Relaxed structures from a DFT study of Ca on Al's site at the prismatic stacking fault on (11-20) in AlN (P63mc)

They can include metastable forms and reference structures, such as a clean host or a free molecule. Learned potentials proposed many of the starting structures, and made any amorphous part.

A guest at one site (Al119CaN120, charge -1), relaxed in r2SCAN:
240
Lattice="9.9579 0 0 0 10.7633 0 -2.4895 0 23.4933" pbc="T T T"
Al 0.004 0.9 0.7
N 3.086 0.899 0.711
Al 4.984 0.901 0.714
N 8.063 0.9 0.707
N 0.596 4.493 0.702
Al 2.495 4.491 0.714
N 5.575 4.491 0.71
Al 7.473 4.491 0.712
Al 0.005 6.284 0.711
N 3.085 6.283 0.713
Al 4.984 6.283 0.716
N 8.064 6.283 0.712
N 0.595 9.871 0.707
Al 2.495 9.871 0.716
N 5.574 9.871 0.712
Al 7.473 9.871 0.714
N 0.597 1.805 2.231
Al 2.496 1.801 2.261
N 5.575 1.803 2.256
Al 7.472 1.802 2.26
Al 0.007 3.596 2.255
N 3.087 3.595 2.26
Al 4.985 3.595 2.266
N 8.065 3.595 2.259
N 0.597 7.184 2.255
Al 2.496 7.183 2.267
N 5.575 7.182 2.263
Al 7.475 7.183 2.267
Al 0.006 8.975 2.264
N 3.086 8.975 2.263
Al 4.985 8.975 2.27
N 8.064 8.975 2.263
Al 0.002 0.902 3.775
N 3.092 0.906 3.801
Al 4.988 0.905 3.814
N 8.062 0.904 3.799
N 0.6 4.503 3.791
Al 2.497 4.495 3.816
N 5.577 4.494 3.811
Al 7.478 4.497 3.816
Al 0.009 6.294 3.814
N 3.088 6.288 3.815
Al 4.987 6.287 3.822
N 8.066 6.291 3.815
N 0.598 9.877 3.803
Al 2.498 9.879 3.819
N 5.576 9.873 3.815
Al 7.475 9.877 3.82
N 0.594 1.804 5.278
Al 0.019 3.598 5.345
N 0.601 7.208 5.349
Al 2.488 1.801 5.361
N 5.588 1.803 5.353
Al 7.485 1.807 5.363
N 3.089 3.598 5.364
Al 4.989 3.592 5.37
N 8.074 3.604 5.36
Al 2.5 7.195 5.372
N 5.579 7.186 5.366
Al 7.476 7.197 5.371
Al 0.012 8.994 5.374
N 3.089 8.983 5.366
Al 4.988 8.979 5.378
N 8.069 8.988 5.368
N 0.606 4.566 6.848
Al 0.019 0.921 6.86
N 3.121 0.89 6.878
Al 4.994 0.885 6.9
N 8.062 0.919 6.914
Al 2.5 4.519 6.911
N 5.587 4.495 6.91
Al 7.482 4.515 6.912
Al 0.003 6.322 6.9
N 3.098 6.309 6.92
Al 4.993 6.285 6.925
N 8.063 6.312 6.921
N 0.595 9.873 6.931
Al 2.495 9.885 6.929
N 5.591 9.858 6.926
Al 7.49 9.887 6.935
N 0.731 1.966 8.143
Al 2.541 1.841 8.415
N 5.529 1.803 8.442
Al 0.035 3.631 8.364
Al 7.426 1.829 8.469
N 3.122 3.64 8.46
Al 4.992 3.589 8.471
N 8.086 3.607 8.452
N 0.603 7.159 8.466
Al 2.494 7.209 8.488
N 5.591 7.169 8.482
Al 7.487 7.216 8.496
Al 0.022 8.972 8.536
N 3.1 8.986 8.473
Al 4.985 8.954 8.49
N 8.078 8.998 8.491
Al 5.009 0.9 10.015
N 3.048 0.982 10.02
N 7.811 1.011 10.033
N 0.603 4.365 9.998
N 5.603 4.42 10.005
Al 2.512 4.474 10.001
Al 7.501 4.476 9.997
Al 0.026 6.277 10.007
N 3.096 6.335 10.007
Al 4.997 6.273 10.006
N 8.088 6.333 10.007
N 5.566 9.79 10.016
Al 2.49 9.853 10.032
Al 7.472 9.915 10.01
Ca 0.104 1.296 10.123
N 0.653 9.652 10.095
Al 7.424 0.884 11.838
N 3.103 4.407 11.813
N 8.085 4.408 11.812
Al 0.022 4.475 11.823
Al 5.003 4.474 11.809
N 0.617 6.303 11.818
Al 2.513 6.264 11.814
N 5.59 6.331 11.814
Al 7.488 6.265 11.807
N 3.141 9.762 11.826
Al 5.005 9.844 11.819
N 8.075 9.814 11.82
Al 0.038 9.85 11.833
Al 2.564 0.834 11.901
N 5.53 0.937 11.859
N 0.75 0.784 12.154
Al 2.504 3.549 13.34
N 5.598 3.596 13.347
Al 7.489 3.555 13.337
N 3.101 7.148 13.348
N 8.077 7.147 13.34
Al 0.012 7.164 13.34
Al 4.993 7.188 13.336
Al 2.488 8.933 13.335
Al 7.494 8.942 13.331
Al 0.024 1.77 13.443
N 3.131 1.795 13.407
Al 4.995 1.813 13.374
N 8.074 1.774 13.364
N 0.606 3.573 13.357
N 0.602 8.918 13.382
N 5.601 8.961 13.357
Al 2.489 0.879 14.919
N 5.59 0.892 14.922
Al 7.484 0.874 14.912
Al 0.011 4.476 14.905
N 3.09 4.469 14.902
Al 4.988 4.487 14.894
N 8.07 4.468 14.901
N 0.6 6.261 14.907
Al 2.498 6.258 14.896
N 5.58 6.277 14.898
Al 7.478 6.259 14.892
N 3.088 9.849 14.9
N 8.074 9.847 14.903
Al 0.018 9.857 14.905
Al 4.989 9.866 14.894
N 0.596 0.886 15.011
Al 7.475 3.58 16.449
Al 0.01 7.166 16.447
N 3.089 7.165 16.449
Al 4.988 7.172 16.444
N 8.067 7.164 16.447
Al 2.497 8.959 16.448
Al 7.479 8.959 16.445
Al 0.002 1.791 16.504
N 3.093 1.786 16.472
Al 4.989 1.788 16.458
N 8.062 1.789 16.469
N 0.599 3.583 16.466
Al 2.5 3.576 16.451
N 5.576 3.585 16.451
N 0.6 8.954 16.467
N 5.578 8.964 16.453
N 0.598 0.888 18.044
Al 2.496 0.89 18.012
N 5.575 0.89 18.014
Al 7.472 0.889 18.009
N -1.893 4.482 18.004
Al 0.007 4.484 18.006
N 3.087 4.481 18.006
Al 4.985 4.482 17.998
N 0.597 6.274 18.009
Al 2.496 6.273 17.999
N 5.576 6.275 18.003
Al 7.475 6.274 17.997
N -1.893 9.86 18.005
Al 0.008 9.86 18.006
N 3.086 9.86 18.006
Al 4.985 9.861 17.999
N -1.895 1.794 19.559
Al 0.004 1.793 19.572
N 3.087 1.794 19.563
Al 4.984 1.792 19.556
N 0.595 3.586 19.561
Al 2.495 3.585 19.554
N 5.574 3.586 19.554
Al 7.473 3.586 19.552
N -1.894 7.173 19.552
Al 0.006 7.174 19.553
N 3.085 7.173 19.554
Al 4.984 7.173 19.55
N 0.596 8.964 19.562
Al 2.495 8.966 19.554
N 5.575 8.966 19.556
Al 7.474 8.966 19.552
N 0.596 0.894 21.117
Al 2.494 0.896 21.109
N 5.573 0.895 21.107
Al 7.472 0.896 21.103
N -1.895 4.487 21.102
Al 0.005 4.487 21.107
N 3.085 4.486 21.105
Al 4.983 4.486 21.103
N 0.595 6.278 21.107
Al 2.494 6.279 21.105
N 5.574 6.278 21.105
Al 7.473 6.279 21.102
N -1.895 9.867 21.103
Al 0.005 9.866 21.107
N 3.084 9.866 21.106
Al 4.983 9.866 21.104
N -1.894 1.799 22.646
Al 0.004 1.797 22.66
N 3.085 1.798 22.656
Al 4.983 1.797 22.654
N 0.595 3.59 22.657
Al 2.494 3.59 22.657
N 5.574 3.59 22.654
Al 7.473 3.59 22.652
N -1.894 7.179 22.651
Al 0.005 7.178 22.657
N 3.085 7.178 22.655
Al 4.984 7.178 22.655
N 0.595 8.97 22.658
Al 2.494 8.971 22.658
N 5.574 8.97 22.655
Al 7.473 8.97 22.654

A guest at one site (Al119CaN120, charge -1), relaxed in r2SCAN:
240
Lattice="9.9579 0 0 0 10.7633 0 -2.4895 0 23.4933" pbc="T T T"
Al 0.008 0.895 0.708
N 3.089 0.896 0.706
Al 4.987 0.898 0.715
N 8.067 0.896 0.707
N 0.599 4.489 0.681
Al 2.498 4.486 0.707
N 5.578 4.488 0.703
Al 7.475 4.487 0.708
Al 0.009 6.28 0.705
N 3.089 6.279 0.707
Al 4.987 6.28 0.714
N 8.067 6.279 0.706
N 0.599 9.869 0.702
Al 2.498 9.868 0.715
N 5.577 9.868 0.711
Al 7.476 9.868 0.714
N 0.601 1.794 2.248
Al 0.006 3.583 2.225
N 3.095 3.586 2.246
N 8.066 3.585 2.247
N 0.602 7.182 2.243
Al 2.502 1.796 2.263
N 5.58 1.794 2.26
Al 7.478 1.794 2.266
Al 4.991 3.588 2.26
Al 2.5 7.176 2.266
N 5.58 7.177 2.26
Al 7.48 7.177 2.265
Al 0.012 8.973 2.259
N 3.091 8.969 2.259
Al 4.989 8.97 2.268
N 8.069 8.971 2.259
N 0.601 4.482 3.731
Al 0.015 0.904 3.814
N 3.093 0.897 3.805
Al 4.993 0.898 3.821
N 8.074 0.9 3.811
Al 2.496 4.48 3.806
N 5.589 4.484 3.8
Al 7.486 4.484 3.812
Al 0.019 6.274 3.799
N 3.092 6.275 3.81
Al 4.992 6.274 3.819
N 8.074 6.278 3.806
N 0.604 9.88 3.796
Al 2.504 9.869 3.818
N 5.582 9.868 3.812
Al 7.479 9.872 3.817
Al 0.029 3.61 5.306
N 3.117 3.571 5.33
N 0.603 7.212 5.313
Al 0.007 8.968 5.34
N 0.599 1.788 5.372
Al 2.505 1.793 5.371
N 5.599 1.785 5.368
Al 7.498 1.797 5.38
Al 4.994 3.577 5.352
N 8.072 3.595 5.365
Al 2.497 7.181 5.367
N 5.59 7.176 5.36
Al 7.487 7.177 5.367
N 3.101 8.972 5.36
Al 4.997 8.965 5.371
N 8.066 8.975 5.361
N 0.718 4.628 6.642
Al 0.029 0.817 6.923
N 3.117 0.88 6.893
Al 4.995 0.87 6.913
N 8.075 0.898 6.932
Al 2.538 4.519 6.871
N 5.527 4.491 6.893
Al 7.425 4.499 6.918
Al 0.028 6.295 6.864
N 3.116 6.321 6.922
Al 4.992 6.286 6.921
N 8.071 6.286 6.915
N 0.603 9.79 6.897
N 5.592 9.842 6.927
Al 2.499 9.864 6.92
Al 7.489 9.868 6.928
Ca 0.049 3.53 8.429
N 0.729 1.455 8.485
N 5.541 1.746 8.482
Al 2.541 1.751 8.487
Al 7.43 1.801 8.493
N 3.068 3.586 8.466
Al 5.01 3.564 8.484
N 7.785 3.599 8.482
N 0.609 7.136 8.468
Al 2.501 7.19 8.487
N 5.601 7.162 8.484
Al 7.496 7.185 8.486
Al 0.025 8.918 8.488
Al 4.995 8.941 8.49
N 3.1 8.979 8.482
N 8.087 8.971 8.48
Al 0.032 0.796 10.009
N 3.127 0.932 10.039
Al 5 0.872 10.02
N 8.083 0.938 10.006
N 5.522 4.439 10.041
Al 2.543 4.489 10.041
Al 7.427 4.499 10.023
Al 0.046 6.277 10.042
Al 4.989 6.295 10.023
N 8.087 6.343 10.019
N 3.106 6.372 10.03
Al 2.505 9.845 10.024
N 5.598 9.781 10.024
Al 7.494 9.849 10.014
N 0.611 9.697 10.065
N 0.715 4.504 10.203
N 0.611 0.922 11.827
Al 2.507 0.88 11.819
Al 7.497 0.888 11.811
N 5.602 0.951 11.825
N 8.068 4.443 11.836
Al 4.995 4.52 11.844
Al 2.477 6.291 11.825
Al 7.501 6.296 11.823
N 5.606 6.368 11.829
Al 0.02 9.829 11.845
N 3.106 9.791 11.837
N 8.079 9.794 11.83
Al 4.999 9.862 11.824
Al 0.019 4.545 11.88
N 3.123 4.459 11.864
N 0.586 6.431 11.875
Al 0.015 1.816 13.328
N 3.095 1.789 13.346
Al 4.99 1.82 13.331
N 8.079 1.789 13.344
Al 2.5 3.577 13.344
Al 7.478 3.573 13.341
Al 4.987 7.204 13.344
N 0.607 3.601 13.378
N 5.589 3.599 13.359
Al -0.003 7.231 13.39
N 3.097 7.173 13.363
N 8.067 7.181 13.374
Al 2.499 8.949 13.355
N 0.61 8.996 13.397
N 5.584 8.986 13.363
Al 7.471 8.956 13.352
N 0.598 0.919 14.905
Al 2.495 0.896 14.897
N 5.576 0.913 14.899
Al 7.474 0.898 14.893
Al 0.006 4.499 14.915
N 3.087 4.481 14.912
Al 4.983 4.497 14.902
N 8.065 4.483 14.907
N 0.597 6.29 14.925
Al 2.496 6.273 14.903
N 5.573 6.289 14.906
Al 7.469 6.273 14.906
Al 0.004 9.896 14.918
N 3.089 9.869 14.911
Al 4.984 9.886 14.902
N 8.064 9.872 14.909
Al 4.985 1.802 16.446
N 8.064 1.799 16.45
Al 7.473 3.591 16.45
Al 4.983 7.184 16.45
Al 0.006 1.806 16.451
N 3.086 1.798 16.452
N 0.597 3.596 16.464
Al 2.495 3.59 16.454
N 5.575 3.594 16.454
Al 0.005 7.186 16.462
N 3.085 7.181 16.457
N 8.063 7.181 16.457
N 0.595 8.98 16.464
Al 2.495 8.974 16.453
N 5.574 8.977 16.454
Al 7.473 8.974 16.451
N 0.595 0.903 18.004
Al 2.495 0.901 18
N 5.574 0.902 18.001
Al 7.473 0.901 17.998
N -1.895 4.491 18.003
Al 0.005 4.492 18.006
N 3.085 4.49 18.007
Al 4.983 4.491 18.001
N 0.596 6.284 18.012
Al 2.495 6.283 18.003
N 5.573 6.284 18.004
Al 7.472 6.283 18.002
N -1.895 9.873 18.006
Al 0.004 9.875 18.008
N 3.085 9.872 18.007
Al 4.984 9.873 18.001
Al 7.473 3.591 19.548
N -1.895 1.799 19.55
Al 0.005 1.799 19.553
N 3.085 1.799 19.553
Al 4.984 1.798 19.551
N 0.596 3.591 19.554
Al 2.494 3.591 19.553
N 5.574 3.59 19.551
N -1.895 7.182 19.553
Al 0.005 7.182 19.557
N 3.085 7.181 19.555
Al 4.983 7.181 19.553
N 0.595 8.973 19.557
Al 2.495 8.973 19.555
N 5.574 8.973 19.553
Al 7.473 8.973 19.552
N 0.596 0.899 21.102
Al 2.495 0.9 21.104
N 5.574 0.899 21.1
Al 7.474 0.899 21.1
N -1.893 4.49 21.093
Al 0.006 4.489 21.103
N 3.085 4.489 21.102
Al 4.983 4.488 21.101
N 0.596 6.281 21.105
Al 2.495 6.282 21.105
N 5.574 6.281 21.102
Al 7.474 6.281 21.101
N -1.894 9.871 21.101
Al 0.005 9.871 21.106
N 3.085 9.871 21.105
Al 4.984 9.87 21.104
N -1.893 1.796 22.647
N 0.598 3.588 22.647
N 5.575 3.588 22.646
Al 7.474 3.589 22.64
N -1.892 7.18 22.646
Al 0.007 1.796 22.654
N 3.086 1.796 22.652
Al 4.985 1.796 22.654
Al 2.496 3.589 22.653
Al 0.006 7.179 22.656
N 3.086 7.179 22.653
Al 4.985 7.178 22.655
N 0.597 8.971 22.653
Al 2.496 8.972 22.657
N 5.576 8.971 22.651
Al 7.475 8.971 22.652

A guest at one site (Al119CaN120, charge -1), relaxed in r2SCAN:
240
Lattice="9.9579 0 0 0 10.7633 0 -2.4895 0 23.4933" pbc="T T T"
Al 0.004 0.894 0.674
N 3.092 0.897 0.694
Al 4.989 0.898 0.707
N 8.063 0.895 0.694
N 0.599 4.491 0.69
Al 2.497 4.485 0.711
N 5.577 4.487 0.705
Al 7.478 4.486 0.711
Al 0.009 6.282 0.705
N 3.088 6.279 0.705
Al 4.987 6.28 0.714
N 8.066 6.28 0.705
N 0.599 9.868 0.693
Al 2.499 9.869 0.709
N 5.577 9.867 0.705
Al 7.476 9.867 0.711
N 0.598 1.794 2.183
N 5.586 1.796 2.247
Al 0.017 3.586 2.248
N 0.601 7.191 2.241
Al 2.493 1.791 2.254
Al 7.483 1.795 2.259
N 3.089 3.586 2.257
Al 4.989 3.586 2.266
N 8.072 3.589 2.253
Al 2.501 7.181 2.263
N 5.579 7.18 2.257
Al 7.477 7.183 2.263
Al 0.012 8.98 2.259
N 3.09 8.972 2.252
Al 4.99 8.973 2.267
N 8.071 8.974 2.257
Al 0.023 0.923 3.762
N 3.112 0.884 3.78
Al 4.991 0.892 3.801
N 8.067 0.906 3.809
N 0.6 4.527 3.762
Al 2.494 4.494 3.813
N 5.587 4.49 3.805
Al 7.484 4.488 3.814
Al 0.004 6.285 3.787
N 3.099 6.284 3.805
Al 4.994 6.279 3.816
N 8.063 6.286 3.806
N 0.596 9.867 3.813
Al 2.5 9.868 3.818
N 5.595 9.863 3.812
Al 7.494 9.872 3.825
N 0.708 1.942 5.103
Al 2.532 1.827 5.324
N 5.525 1.809 5.344
Al 0.026 3.618 5.318
N 0.6 7.117 5.341
N 3.113 8.956 5.342
Al 7.429 1.803 5.368
N 3.112 3.631 5.37
Al 4.991 3.607 5.37
N 8.068 3.595 5.365
Al 2.497 7.173 5.367
N 5.589 7.162 5.372
Al 7.487 7.175 5.376
Al 0.026 8.913 5.373
Al 4.993 8.955 5.362
N 8.069 8.97 5.376
Ca 0.083 0.903 6.934
N 3.041 0.912 6.933
Al 4.998 0.892 6.928
N 7.798 0.912 6.931
N 0.597 4.459 6.93
Al 2.498 4.495 6.929
N 5.594 4.48 6.932
Al 7.494 4.49 6.928
Al 0.023 6.259 6.929
N 3.089 6.295 6.932
Al 4.991 6.269 6.928
N 8.079 6.287 6.932
N 0.71 9.565 6.93
Al 2.532 9.822 6.927
N 5.527 9.829 6.931
Al 7.428 9.874 6.926
N 5.536 1.802 8.514
Al 7.43 1.819 8.497
Al 0.023 3.599 8.546
N 3.116 3.634 8.493
Al 4.991 3.587 8.496
N 8.076 3.6 8.495
N 0.609 7.119 8.513
Al 2.496 7.196 8.497
N 5.596 7.157 8.486
Al 7.487 7.198 8.488
Al 0.028 8.899 8.489
Al 4.993 8.937 8.503
N 3.121 8.964 8.514
N 8.079 8.978 8.478
Al 2.53 1.842 8.551
N 0.711 1.932 8.774
N 3.132 0.938 10.047
Al 5.004 0.885 10.026
N 8.069 0.964 10.023
N 5.599 4.432 10.024
N 0.607 4.495 10.043
Al 2.496 4.506 10.012
Al 7.491 4.497 10.014
Al 0.01 6.297 10.042
Al 5.001 6.281 10.015
N 3.11 6.352 10.028
N 8.071 6.357 10.029
N 0.604 9.795 10.021
N 5.608 9.794 10.022
Al 2.506 9.866 10.012
Al 7.503 9.869 10.005
Al 0.02 0.921 10.078
Al 2.511 0.875 11.829
N 5.594 0.945 11.835
Al 7.485 0.882 11.821
N 3.097 4.426 11.823
N 8.081 4.431 11.827
Al 0.02 4.506 11.828
Al 4.993 4.491 11.815
Al 2.506 6.283 11.822
N 5.587 6.344 11.828
Al 7.481 6.28 11.823
N 0.611 6.363 11.85
Al 0.022 9.848 11.825
N 3.102 9.784 11.829
N 8.084 9.795 11.823
Al 4.997 9.857 11.816
N 0.617 0.92 11.873
Al 4.988 1.812 13.338
N 8.074 1.785 13.349
Al 2.498 3.563 13.334
N 5.584 3.595 13.345
Al 7.477 3.565 13.334
Al 4.987 7.196 13.343
Al 2.497 8.941 13.345
Al 7.477 8.947 13.339
Al 0.009 1.809 13.352
N 3.098 1.783 13.353
N 0.605 3.593 13.35
Al 0.005 7.2 13.359
N 3.098 7.163 13.359
N 8.071 7.167 13.357
N 0.607 8.972 13.366
N 5.587 8.975 13.353
N 0.598 0.904 14.911
Al 2.495 0.886 14.898
N 5.576 0.903 14.899
Al 7.473 0.887 14.894
Al 0.005 4.491 14.897
N 3.086 4.473 14.897
Al 4.983 4.491 14.892
N 8.065 4.475 14.896
N 0.596 6.28 14.908
Al 2.494 6.264 14.899
N 5.575 6.282 14.9
Al 7.472 6.266 14.898
Al 0.006 9.878 14.901
N 3.087 9.858 14.901
Al 4.985 9.875 14.895
N 8.065 9.86 14.898
N 3.086 1.791 16.448
Al 4.985 1.795 16.444
N 8.064 1.792 16.445
N 0.596 3.588 16.449
Al 2.495 3.583 16.445
N 5.574 3.588 16.445
Al 7.474 3.584 16.443
N 3.085 7.172 16.449
Al 4.984 7.176 16.446
N 8.064 7.173 16.447
Al 2.495 8.965 16.447
N 5.575 8.969 16.446
Al 7.474 8.966 16.444
Al 0.005 1.796 16.451
Al 0.006 7.177 16.451
N 0.596 8.969 16.451
N 0.596 0.895 18
Al 2.494 0.895 17.997
N 5.574 0.896 17.996
Al 7.473 0.894 17.992
N -1.895 4.484 17.995
Al 0.005 4.485 17.998
N 3.084 4.484 17.997
Al 4.984 4.485 17.995
N 0.595 6.277 18.002
Al 2.494 6.276 17.999
N 5.574 6.278 17.998
Al 7.473 6.277 17.996
N -1.895 9.865 17.996
Al 0.005 9.867 17.999
N 3.085 9.865 17.999
Al 4.984 9.866 17.996
N -1.894 1.795 19.538
Al 0.005 1.794 19.548
N 3.085 1.794 19.546
Al 4.983 1.794 19.546
N 0.595 3.587 19.547
Al 2.494 3.587 19.549
N 5.574 3.587 19.545
Al 7.473 3.587 19.545
N -1.894 7.176 19.545
N 3.085 7.176 19.548
Al 4.984 7.175 19.549
N 0.595 8.968 19.548
Al 2.494 8.968 19.55
N 5.574 8.968 19.546
Al 7.473 8.968 19.546
Al 0.005 7.176 19.551
N 0.597 0.895 21.093
Al 2.495 0.896 21.098
N 5.574 0.895 21.092
Al 7.473 0.896 21.087
N -1.894 4.487 21.09
Al 0.005 4.485 21.1
N 3.085 4.486 21.097
Al 4.984 4.485 21.099
N 0.596 6.278 21.098
Al 2.495 6.278 21.102
N 5.574 6.278 21.097
Al 7.474 6.278 21.097
N -1.894 9.867 21.092
Al 0.006 9.867 21.1
N 3.085 9.867 21.098
Al 4.984 9.866 21.1
N -1.892 1.797 22.621
Al 0.007 1.795 22.647
N 3.086 1.796 22.642
Al 4.984 1.795 22.647
N 0.597 3.588 22.646
N 5.575 3.588 22.645
Al 7.476 3.588 22.644
N -1.892 7.177 22.641
N 3.086 7.176 22.648
N 0.597 8.968 22.645
N 5.575 8.968 22.646
Al 7.475 8.967 22.647
Al 2.496 3.589 22.653
Al 0.007 7.176 22.653
Al 4.985 7.176 22.652
Al 2.496 8.969 22.654

A guest at one site (Al119CaN120, charge -1), relaxed in r2SCAN:
240
Lattice="9.9579 0 0 0 10.7633 0 -2.4895 0 23.4933" pbc="T T T"
N 0.599 4.483 0.631
Al 0.013 0.905 0.708
N 3.091 0.897 0.7
Al 4.991 0.899 0.715
N 8.072 0.899 0.704
Al 2.494 4.48 0.702
N 5.587 4.485 0.695
Al 7.484 4.484 0.707
Al 0.018 6.275 0.696
N 3.09 6.275 0.705
Al 4.99 6.275 0.714
N 8.073 6.277 0.701
N 0.602 9.88 0.689
Al 2.502 9.869 0.711
N 5.58 9.869 0.704
Al 7.478 9.871 0.711
Al 0.025 3.612 2.209
N 3.114 3.571 2.228
Al 4.992 3.58 2.249
N 0.601 7.215 2.211
Al 0.005 8.973 2.235
N 0.597 1.792 2.262
Al 2.501 1.792 2.266
N 5.596 1.789 2.26
Al 7.495 1.795 2.273
N 8.068 3.593 2.258
Al 2.495 7.181 2.261
N 5.588 7.178 2.253
Al 7.485 7.175 2.262
N 3.1 8.971 2.252
Al 4.995 8.967 2.264
N 8.064 8.972 2.254
N 0.71 4.631 3.55
Al 0.026 0.836 3.82
N 3.113 0.877 3.788
Al 4.992 0.88 3.809
N 8.07 0.891 3.823
Al 2.534 4.513 3.771
N 5.526 4.497 3.792
Al 7.429 4.488 3.816
Al 0.028 6.306 3.768
N 3.113 6.317 3.816
Al 4.993 6.296 3.818
N 8.07 6.28 3.812
N 0.601 9.805 3.788
Al 2.498 9.858 3.814
N 5.589 9.851 3.818
Al 7.488 9.86 3.823
N 0.709 1.485 5.38
Al 2.534 1.736 5.379
N 5.527 1.755 5.38
Al 7.43 1.787 5.378
Ca 0.08 3.587 5.375
N 3.044 3.59 5.379
Al 5.002 3.584 5.379
N 7.796 3.59 5.379
N 0.599 7.153 5.38
Al 2.502 7.176 5.379
N 5.596 7.172 5.38
Al 7.498 7.169 5.379
Al 0.025 8.952 5.378
N 3.091 8.978 5.379
Al 4.994 8.963 5.379
N 8.08 8.968 5.379
Al 0.024 0.823 6.932
Al 4.991 0.869 6.944
N 8.069 0.896 6.933
Al 7.427 4.496 6.937
N 3.112 6.323 6.942
Al 4.99 6.286 6.936
N 8.07 6.286 6.945
N 5.589 9.842 6.94
Al 2.496 9.865 6.94
Al 7.486 9.866 6.932
N 3.114 0.882 6.967
Al 2.531 4.52 6.984
N 5.525 4.49 6.966
Al 0.026 6.295 6.986
N 0.601 9.793 6.97
N 0.707 4.619 7.206
N 0.606 1.778 8.485
Al 2.501 1.811 8.492
N 5.603 1.779 8.492
Al 7.494 1.815 8.485
Al 0.024 3.581 8.545
N 3.121 3.577 8.525
Al 4.992 3.557 8.511
N 8.076 3.599 8.493
N 0.609 7.199 8.546
Al 2.496 7.199 8.502
N 5.596 7.167 8.503
Al 7.486 7.193 8.5
Al 0.006 8.947 8.527
Al 4.995 8.944 8.498
N 3.107 8.976 8.503
N 8.073 8.978 8.502
Al 0.022 0.904 10.016
Al 4.998 0.897 10.011
N 3.101 0.961 10.025
N 8.083 0.965 10.021
N 5.599 4.416 10.033
Al 2.499 4.47 10.028
Al 7.492 4.482 10.02
Al 0.027 6.253 10.027
N 3.098 6.329 10.021
Al 4.994 6.266 10.012
N 8.086 6.334 10.024
N 0.613 9.821 10.033
N 5.59 9.807 10.022
Al 2.508 9.873 10.014
Al 7.484 9.876 10.014
N 0.608 4.384 10.099
Al 2.505 0.897 11.819
Al 7.486 0.9 11.816
N 0.61 0.969 11.83
N 5.59 0.964 11.822
N 3.107 4.424 11.835
N 8.073 4.427 11.837
Al 4.999 4.49 11.824
N 0.611 6.344 11.839
Al 2.506 6.271 11.82
N 5.588 6.346 11.822
Al 7.484 6.277 11.818
N 3.1 9.807 11.825
N 8.078 9.81 11.824
Al 0.016 9.881 11.823
Al 4.994 9.875 11.817
Al 0.01 4.492 11.857
Al 0.008 1.819 13.345
Al 4.986 1.817 13.337
N 8.073 1.788 13.349
Al 2.499 3.567 13.344
Al 7.473 3.568 13.344
Al 0.007 7.204 13.342
N 3.095 7.17 13.349
Al 4.986 7.201 13.335
N 8.073 7.172 13.347
Al 2.497 8.95 13.337
N 5.584 8.981 13.346
Al 7.475 8.952 13.336
N 3.095 1.786 13.35
N 0.608 3.596 13.372
N 5.584 3.596 13.354
N 0.605 8.984 13.35
N 0.597 0.905 14.899
Al 2.494 0.888 14.896
N 5.575 0.905 14.895
Al 7.473 0.888 14.894
Al 0.005 4.499 14.907
N 3.086 4.481 14.9
Al 4.983 4.497 14.896
N 8.065 4.481 14.898
N 0.596 6.29 14.9
Al 2.494 6.271 14.895
N 5.575 6.289 14.894
Al 7.473 6.272 14.893
Al 0.005 9.879 14.897
N 3.086 9.86 14.896
Al 4.983 9.878 14.893
N 8.064 9.861 14.894
Al 0.006 1.798 16.447
N 3.085 1.793 16.445
Al 4.985 1.798 16.444
N 8.064 1.794 16.442
N 0.597 3.59 16.45
Al 2.495 3.587 16.447
N 5.574 3.591 16.444
Al 7.473 3.586 16.443
Al 0.006 7.181 16.447
N 3.085 7.176 16.445
Al 4.985 7.18 16.443
N 8.064 7.176 16.442
N 0.596 8.973 16.445
Al 2.495 8.968 16.445
N 5.574 8.973 16.443
Al 7.474 8.969 16.443
N 0.596 0.897 17.996
Al 2.495 0.897 17.997
N 5.574 0.898 17.994
Al 7.474 0.896 17.993
N -1.893 4.487 17.988
Al 0.006 4.488 17.998
N 3.085 4.486 17.996
Al 4.984 4.487 17.995
N 0.596 6.28 17.996
Al 2.495 6.279 17.997
N 5.574 6.28 17.994
Al 7.474 6.279 17.993
N -1.894 9.867 17.992
Al 0.006 9.869 17.997
N 3.085 9.867 17.996
Al 4.984 9.868 17.995
N -1.893 1.794 19.54
Al 0.006 1.795 19.548
N 3.086 1.795 19.545
Al 4.985 1.794 19.548
N 0.598 3.587 19.542
Al 2.496 3.588 19.547
N 5.574 3.587 19.54
Al 7.474 3.587 19.536
N -1.893 7.178 19.538
Al 0.006 7.177 19.549
N 3.086 7.177 19.545
Al 4.985 7.177 19.547
N 0.597 8.97 19.545
Al 2.496 8.97 19.549
N 5.575 8.97 19.544
Al 7.475 8.969 19.545
N 0.598 0.895 21.093
Al 2.497 0.897 21.101
N 5.576 0.895 21.094
Al 7.476 0.895 21.095
N -1.891 4.488 21.07
Al 0.008 4.485 21.095
N 3.087 4.487 21.091
Al 4.984 4.486 21.095
N 0.598 6.279 21.094
Al 2.497 6.279 21.101
N 5.576 6.279 21.093
Al 7.477 6.279 21.092
N -1.891 9.867 21.088
Al 0.008 9.867 21.1
N 3.087 9.867 21.096
Al 4.986 9.866 21.1
N -1.89 1.794 22.635
N 3.089 1.794 22.646
N 0.604 3.586 22.635
Al 2.5 3.588 22.648
N 5.575 3.585 22.635
Al 7.473 3.584 22.616
N -1.889 7.181 22.632
N 3.089 7.176 22.647
N 0.6 8.968 22.645
N 5.578 8.97 22.646
Al 7.479 8.972 22.646
Al 0.011 1.796 22.65
Al 4.987 1.793 22.653
Al 0.009 7.175 22.653
Al 4.989 7.176 22.653
Al 2.498 8.969 22.654
